Relaxed surfaces of GaPt6O8 (Fm-3m)

Miller indices refer to the conventional cell with roughly a = 9.5 Å. A slab's termination, or an adsorbate's site, needn't be the most stable one. Unless it was free, the lattice is the bulk crystal's, which may come from another functional.

A (111) slab (2 Ga, 16 O and 12 Pt atoms), relaxed in RPBE with the first 15 atoms held:
30
Lattice="6.8135 0 0 -3.4067 5.9007 0 0 0 23.834" pbc="T T F"
O 1.86 1.074 5.932
O 4.953 1.074 5.932
O 3.407 3.753 5.932
Pt 3.407 0.049 6.642
Pt 1.746 2.926 6.642
Pt 5.068 2.926 6.642
Ga 0 0 6.699
O 0 2.149 7.375
O -1.546 4.826 7.375
O 1.546 4.826 7.375
O 0 0 8.885
Pt 0 1.967 9.398
Pt -1.703 4.917 9.398
Pt 1.703 4.917 9.398
O 0 3.934 9.911
O 0 1.776 11.437
O -1.868 5.013 11.437
O 1.868 5.013 11.437
Ga 0 3.934 12.136
Pt 1.689 0.975 12.22
Pt 5.124 0.975 12.22
Pt 3.407 3.95 12.22
O 3.407 0.182 12.938
O 1.861 2.859 12.938
O 4.952 2.859 12.938
O 0 3.934 14.481
Pt 3.407 0.015 14.965
Pt 1.717 2.943 14.965
Pt 5.097 2.943 14.965
O 3.407 1.967 15.455

A (111) slab (2 Ga, 16 O and 12 Pt atoms), relaxed in RPBE with the first 15 atoms held:
30
Lattice="6.8135 0 0 -3.4067 5.9007 0 0 0 23.834" pbc="T T F"
O 3.407 1.967 5.879
Pt 3.407 0.018 6.368
Pt 1.719 2.941 6.368
Pt 5.094 2.941 6.368
O 0 3.934 6.85
O 3.407 0.172 8.398
O 1.852 2.864 8.398
O 4.961 2.864 8.398
Pt 1.703 0.983 9.155
Pt 5.11 0.983 9.155
Ga 0 3.934 9.155
Pt 3.407 3.934 9.155
O 0 1.795 9.911
O -1.852 5.003 9.911
O 1.852 5.003 9.911
O 0 3.934 11.436
Pt 0 1.974 11.948
Pt -1.697 4.914 11.948
Pt 1.697 4.914 11.948
O 0 0 12.446
O 0 2.149 13.971
O -1.546 4.826 13.971
O 1.546 4.826 13.971
Ga 0 0 14.634
Pt 3.407 0.051 14.703
Pt 1.747 2.925 14.703
Pt 5.066 2.925 14.703
O 1.862 1.075 15.411
O 4.951 1.075 15.411
O 3.407 3.751 15.411

A (111) slab with OH added as an adsorbate (2 Ga, 1 H, 17 O and 12 Pt atoms), relaxed in RPBE with the first 15 atoms held:
32
Lattice="6.8135 0 0 -3.4067 5.9007 0 0 0 23.834" pbc="T T F"
O 1.86 1.074 5.932
O 4.953 1.074 5.932
O 3.407 3.753 5.932
Pt 3.407 0.049 6.642
Pt 1.746 2.926 6.642
Pt 5.068 2.926 6.642
Ga 0 0 6.699
O 0 2.149 7.375
O -1.546 4.826 7.375
O 1.546 4.826 7.375
O 0 0 8.885
Pt 0 1.967 9.398
Pt -1.703 4.917 9.398
Pt 1.703 4.917 9.398
O 0 3.934 9.911
O -0.001 1.782 11.43
O -1.865 4.996 11.43
O 1.864 4.996 11.43
Pt 1.705 0.963 12.188
Pt 5.107 0.962 12.188
Pt 3.406 3.931 12.204
Ga -0.001 3.96 12.176
O 3.407 0.147 12.948
O 1.865 2.838 12.921
O 4.945 2.836 12.921
O -0.005 3.872 14.454
Pt 1.721 2.872 14.927
Pt 5.085 2.87 14.927
Pt -0.008 5.836 14.995
O 3.402 1.923 15.45
O -0.025 5.373 16.907
H 3.403 0.304 17.415

A (111) slab with OH added as an adsorbate (2 Ga, 1 H, 17 O and 12 Pt atoms), relaxed in RPBE with the first 15 atoms held:
32
Lattice="6.8135 0 0 -3.4067 5.9007 0 0 0 23.834" pbc="T T F"
O 1.86 1.074 5.932
O 4.953 1.074 5.932
O 3.407 3.753 5.932
Pt 3.407 0.049 6.642
Pt 1.746 2.926 6.642
Pt 5.068 2.926 6.642
Ga 0 0 6.699
O 0 2.149 7.375
O -1.546 4.826 7.375
O 1.546 4.826 7.375
O 0 0 8.885
Pt 0 1.967 9.398
Pt -1.703 4.917 9.398
Pt 1.703 4.917 9.398
O 0 3.934 9.911
O -1.863 5.002 11.432
O 1.863 5.002 11.432
O 0 1.805 11.451
Ga 0 3.914 12.116
Pt 1.705 0.981 12.207
Pt 5.109 0.981 12.207
Pt 3.407 3.937 12.214
O 3.407 0.17 12.898
O 1.927 2.844 12.988
O 4.887 2.844 12.988
O 0 3.923 14.36
Pt 3.407 0.024 14.898
Pt -1.537 2.798 14.987
Pt 1.537 2.798 14.987
O 3.407 1.897 15.476
O 0 2.743 16.616
H 0 1.859 17.024

A (111) slab with O2H added as an adsorbate (2 Ga, 1 H, 18 O and 12 Pt atoms), relaxed in RPBE with the first 15 atoms held:
33
Lattice="6.8135 0 0 -3.4067 5.9007 0 0 0 23.834" pbc="T T F"
O 1.86 1.074 5.932
O 4.953 1.074 5.932
O 3.407 3.753 5.932
Pt 3.407 0.049 6.642
Pt 1.746 2.926 6.642
Pt 5.068 2.926 6.642
Ga 0 0 6.699
O 0 2.149 7.375
O -1.546 4.826 7.375
O 1.546 4.826 7.375
O 0 0 8.885
Pt 0 1.967 9.398
Pt -1.703 4.917 9.398
Pt 1.703 4.917 9.398
O 0 3.934 9.911
O 0.009 1.793 11.437
O -1.851 4.997 11.433
O 1.866 4.999 11.432
Ga -0.03 3.948 12.136
Pt 1.717 0.963 12.199
Pt 5.125 0.974 12.21
Pt 3.426 3.928 12.204
O 1.891 2.841 12.914
O 3.423 0.146 12.969
O 4.965 2.859 12.988
O 0.05 3.868 14.494
Pt 1.767 2.87 14.906
Pt 0.018 5.827 15.018
Pt -1.634 2.853 15.068
O 3.459 1.898 15.293
O -1.142 3.015 16.794
O -0.218 5.442 16.912
H 0.59 5.044 17.288

A (111) slab with O2H added as an adsorbate (2 Ga, 1 H, 18 O and 12 Pt atoms), relaxed in RPBE with the first 15 atoms held:
33
Lattice="6.8135 0 0 -3.4067 5.9007 0 0 0 23.834" pbc="T T F"
O 1.86 1.074 5.932
O 4.953 1.074 5.932
O 3.407 3.753 5.932
Pt 3.407 0.049 6.642
Pt 1.746 2.926 6.642
Pt 5.068 2.926 6.642
Ga 0 0 6.699
O 0 2.149 7.375
O -1.546 4.826 7.375
O 1.546 4.826 7.375
O 0 0 8.885
Pt 0 1.967 9.398
Pt -1.703 4.917 9.398
Pt 1.703 4.917 9.398
O 0 3.934 9.911
O 0.01 1.797 11.438
O -1.853 4.999 11.431
O 1.864 4.997 11.433
Ga -0.03 3.949 12.135
Pt 1.716 0.964 12.201
Pt 5.123 0.979 12.202
Pt 3.428 3.929 12.207
O 1.894 2.836 12.929
O 3.421 0.154 12.957
O 4.974 2.86 12.984
O 0.051 3.893 14.49
Pt 1.762 2.907 14.918
Pt 0.07 5.851 15.008
Pt -1.66 2.898 15.069
O 3.46 1.92 15.277
O -1.234 3.152 16.811
O 0.263 5.415 16.882
H -0.449 4.764 17.115
